Relaxed structures: Im-3m Na(110) on Cmcm ScGe(010)

4 cells of Na(110) on 3 of ScGe(010), with [001] along [100]; the film is strained by −4.2% and −4.7% in the plane and +3.4% along its normal. The learned potential PET-MAD placed the film on the substrate, for up to three pairs of terminations. DFT then relaxed up to 6 Å on each side of the interface, with the rest of the substrate held and the rest of the film rigid, and the same atoms of each slab alone.

The interface (Ge18Na16Sc18), relaxed in r2SCAN+rVV10:
52
Lattice="0 4.0087 0 -11.2747 0 0 0 0 38.4" pbc="T T F"
Sc -8.466 0.005 6.955
Sc -4.707 0.005 6.955
Sc -0.949 0.005 6.955
Ge -10.345 2.009 7.189
Ge -6.587 2.009 7.189
Ge -2.829 2.009 7.189
Ge -8.464 2.005 9.088
Ge -4.706 2.005 9.088
Ge -0.948 2.005 9.088
Sc -10.343 0 9.561
Sc -6.585 0 9.561
Sc -2.826 0 9.561
Sc -8.456 2.004 11.831
Sc -4.698 2.004 11.831
Sc -0.94 2.004 11.831
Ge -10.335 0 12.303
Ge -6.577 0 12.303
Ge -2.819 0 12.303
Ge -8.456 0 14.108
Ge -4.698 0 14.108
Ge -0.94 0 14.108
Sc -10.335 2.004 14.58
Sc -6.577 2.004 14.58
Sc -2.819 2.004 14.58
Sc -8.472 0.008 16.842
Sc -4.687 0.008 16.839
Sc -0.941 0.008 16.919
Ge -10.348 2.013 17.335
Ge -6.58 2.013 17.292
Ge -2.809 2.013 17.334
Ge -8.441 2.015 19.165
Ge -4.718 2.015 19.153
Sc -10.318 0.016 19.494
Sc -6.578 0.009 19.499
Sc -2.843 0.015 19.493
Ge -0.943 2.022 19.595
Na -9.279 2.103 22.144
Na -3.994 2.103 22.137
Na -0.981 0.193 22.426
Na -6.65 0.175 23.009
Na -9.498 0.165 25.396
Na -3.809 0.165 25.385
Na -1.019 2.185 25.6
Na -6.652 2.185 25.869
Na -6.65 0.183 28.662
Na -1.012 0.183 28.662
Na -9.468 2.187 28.662
Na -3.831 2.187 28.662
Na -9.461 0.184 31.636
Na -3.824 0.184 31.636
Na -6.643 2.188 31.636
Na -1.005 2.188 31.636

The strained slab of Im-3m Na(110) alone (Na16), relaxed in r2SCAN+rVV10:
16
Lattice="0 4.0087 0 -11.2747 0 0 0 0 22.4" pbc="T T F"
Na -6.644 0.208 6.63
Na -1.006 0.208 6.63
Na -9.462 2.212 6.63
Na -3.825 2.212 6.63
Na -9.468 0.207 9.681
Na -3.831 0.207 9.681
Na -6.649 2.212 9.681
Na -1.012 2.212 9.681
Na -6.648 0.204 12.702
Na -1.01 0.204 12.702
Na -9.466 2.208 12.702
Na -3.829 2.208 12.702
Na -9.46 0.205 15.675
Na -3.822 0.205 15.675
Na -6.641 2.209 15.675
Na -1.004 2.209 15.675
